Relaxed structures: CaIr2In7

One point defect at a time was put into CaIr2In7: In vacancy (12-fold site); Ir vacancy. The perfect cell has 30 atoms. Its lattice was held, and the atoms relaxed.

CaIr2In7 (I4/mmm), relaxed in r2SCAN+rVV10:
{"group": "I4/mmm", "cell": {"a": 4.562, "c": 21.554}, "sites": [["Ca", "2a", 0, 0, 0], ["In", "2b", 0, 0, 0.5], ["In", "4d", 0, 0.5, 0.25], ["In", "8g", 0, 0.5, 0.1073], ["Ir", "4e", 0, 0, 0.174]]}

A neutral In vacancy (12-fold site) in CaIr2In7 (I4/mmm), 30-atom cell, relaxed in r2SCAN:
{"group": "Fmmm", "cell": {"a": 6.488, "b": 19.463, "c": 21.652}, "sites": [["Ca", "4a", 0, 0, 0], ["Ca", "8h", 0, 0.1653, 0.5], ["In", "8f", 0.25, 0.25, 0.25], ["In", "8h", 0, 0.1646, 0], ["In", "16j", 0.25, 0.25, 0.1079], ["In", "16k", 0.25, 0.0829, 0.25], ["In", "32p", 0.2446, 0.0817, 0.392], ["Ir", "8i", 0, 0, 0.1739], ["Ir", "16m", 0, 0.1663, 0.3254]]}

A neutral In vacancy (12-fold site) in CaIr2In7 (I4/mmm), 30-atom cell, relaxed in PBEsol:
{"group": "Fmmm", "cell": {"a": 6.444, "b": 19.332, "c": 21.499}, "sites": [["Ca", "4a", 0, 0, 0], ["Ca", "8h", 0, 0.1655, 0.5], ["In", "8f", 0.25, 0.25, 0.25], ["In", "8h", 0, 0.1647, 0], ["In", "16j", 0.25, 0.25, 0.1071], ["In", "16k", 0.25, 0.0829, 0.25], ["In", "32p", 0.2449, 0.0818, 0.3929], ["Ir", "8i", 0, 0, 0.174], ["Ir", "16m", 0, 0.1663, 0.3253]]}

A neutral In vacancy (12-fold site) in CaIr2In7 (I4/mmm), 30-atom cell, relaxed in r2SCAN+rVV10:
{"group": "Fmmm", "cell": {"a": 6.452, "b": 19.355, "c": 21.554}, "sites": [["Ca", "4a", 0, 0, 0], ["Ca", "8h", 0, 0.1652, 0.5], ["In", "8f", 0.25, 0.25, 0.25], ["In", "8h", 0, 0.1647, 0], ["In", "16j", 0.25, 0.25, 0.1075], ["In", "16k", 0.25, 0.0829, 0.25], ["In", "32p", 0.2444, 0.0816, 0.3924], ["Ir", "8i", 0, 0, 0.174], ["Ir", "16m", 0, 0.1663, 0.3253]]}

A neutral Ir vacancy in CaIr2In7 (I4/mmm), 30-atom cell, relaxed in r2SCAN:
{"group": "Fmm2", "cell": {"a": 6.488, "b": 19.463, "c": 21.652}, "sites": [["Ca", "4a", 0, 0, 0.9998], ["Ca", "8c", 0, 0.1681, 0.4992], ["In", "4a", 0, 0, 0.4986], ["In", "8b", 0.25, 0.25, 0.1073], ["In", "8b", 0.25, 0.25, 0.2477], ["In", "8b", 0.25, 0.25, 0.3901], ["In", "8c", 0, 0.1671, 0.9995], ["In", "16e", 0.2381, 0.0792, 0.1094], ["In", "16e", 0.2403, 0.0879, 0.7527], ["In", "16e", 0.2497, 0.0831, 0.8938], ["Ir", "4a", 0, 0, 0.825], ["Ir", "8c", 0, 0.1623, 0.6702], ["Ir", "8c", 0, 0.165, 0.3253]]}

A neutral Ir vacancy in CaIr2In7 (I4/mmm), 30-atom cell, relaxed in PBEsol:
{"group": "Fmm2", "cell": {"a": 6.444, "b": 19.332, "c": 21.499}, "sites": [["Ca", "4a", 0, 0, 0.9992], ["Ca", "8c", 0, 0.168, 0.4995], ["In", "4a", 0, 0, 0.499], ["In", "8b", 0.25, 0.25, 0.1067], ["In", "8b", 0.25, 0.25, 0.2477], ["In", "8b", 0.25, 0.25, 0.3912], ["In", "8c", 0, 0.1672, 0.9996], ["In", "16e", 0.2377, 0.079, 0.109], ["In", "16e", 0.2426, 0.0865, 0.7521], ["In", "16e", 0.2499, 0.0834, 0.3943], ["Ir", "4a", 0, 0, 0.8254], ["Ir", "8c", 0, 0.1623, 0.6705], ["Ir", "8c", 0, 0.1653, 0.325]]}

A neutral Ir vacancy in CaIr2In7 (I4/mmm), 30-atom cell, relaxed in r2SCAN+rVV10:
{"group": "Fmm2", "cell": {"a": 6.452, "b": 19.355, "c": 21.554}, "sites": [["Ca", "4a", 0, 0, 0.9995], ["Ca", "8c", 0, 0.1679, 0.4996], ["In", "4a", 0, 0, 0.4988], ["In", "8b", 0.25, 0.25, 0.1071], ["In", "8b", 0.25, 0.25, 0.2476], ["In", "8b", 0.25, 0.25, 0.3906], ["In", "8c", 0, 0.1672, 0.9995], ["In", "16e", 0.2374, 0.079, 0.1093], ["In", "16e", 0.2419, 0.087, 0.7522], ["In", "16e", 0.2498, 0.0833, 0.8941], ["Ir", "4a", 0, 0, 0.8252], ["Ir", "8c", 0, 0.1622, 0.6704], ["Ir", "8c", 0, 0.1652, 0.3251]]}
